Relaxed surfaces of Ca2Zn5Ge (P21/m)

Miller indices refer to the conventional cell with roughly a = 6.8 Å, b = 4.4 Å, c = 10.2 Å, beta = 90.5°. A slab's termination, or an adsorbate's site, needn't be the most stable one. Unless it was free, the lattice is the bulk crystal's, which may come from another functional.

A (201) slab (16 Ca, 8 Ge and 40 Zn atoms), relaxed in r2SCAN+rVV10 with the first 22 atoms held:
64
Lattice="4.305 0 0 0 21.1514 0 0 0 27.7407" pbc="T T F"
Ca 1.076 6.977 11.899
Zn 1.076 16.201 11.951
Zn 1.076 11.67 12.165
Zn 3.229 9.481 12.347
Zn 3.229 4.95 12.561
Ca 3.229 14.174 12.612
Ca 3.229 2.044 13.151
Zn 3.229 17.173 13.281
Ge 3.229 19.865 13.257
Zn 1.076 0.092 13.772
Zn 1.076 4.309 13.77
Zn 3.229 7.285 13.97
Zn 3.229 11.502 13.969
Ge 1.076 12.88 14.484
Zn 1.076 15.572 14.46
Ca 1.076 9.55 14.59
Ca 1.076 18.571 15.128
Zn 1.076 6.643 15.18
Zn 1.076 2.113 15.394
Zn 3.229 21.075 15.576
Ca 3.229 4.617 15.842
Zn 3.229 16.544 15.79
Zn 3.229 5.32 7.645
Zn 3.229 9.745 7.714
Ca 1.076 7.652 7.935
Ge 1.076 10.835 7.942
Zn 1.076 13.329 8.227
Ca 1.076 16.73 8.558
Zn 1.076 4.693 8.743
Ca 3.229 2.39 9.045
Zn 1.076 20.661 9.001
Zn 3.229 14.62 9.225
Zn 3.229 19.128 9.253
Ca 3.229 11.711 9.909
Ge 3.229 8.166 10.013
Zn 3.229 5.473 10.172
Zn 1.076 9.652 10.461
Zn 1.076 14.066 10.581
Zn 3.229 16.785 10.661
Zn 3.229 21.101 10.884
Ge 1.076 1.352 11.028
Zn 1.076 3.955 11.185
Ca 1.076 19.059 11.443
Ca 3.229 13.686 16.297
Zn 3.229 7.639 16.556
Ge 3.229 10.242 16.713
Zn 1.076 11.644 16.857
Zn 1.076 15.96 17.08
Zn 3.229 18.679 17.16
Zn 3.229 1.942 17.28
Zn 1.076 6.121 17.569
Ge 1.076 3.427 17.727
Ca 1.076 21.035 17.832
Zn 1.076 13.617 18.487
Zn 1.076 18.126 18.515
Ca 1.076 9.203 18.696
Zn 3.229 12.084 18.74
Zn 3.229 6.901 18.998
Ca 3.229 16.015 19.183
Zn 3.229 19.416 19.513
Ge 3.229 0.759 19.799
Ca 3.229 3.942 19.806
Zn 1.076 1.848 20.027
Zn 1.076 6.273 20.096
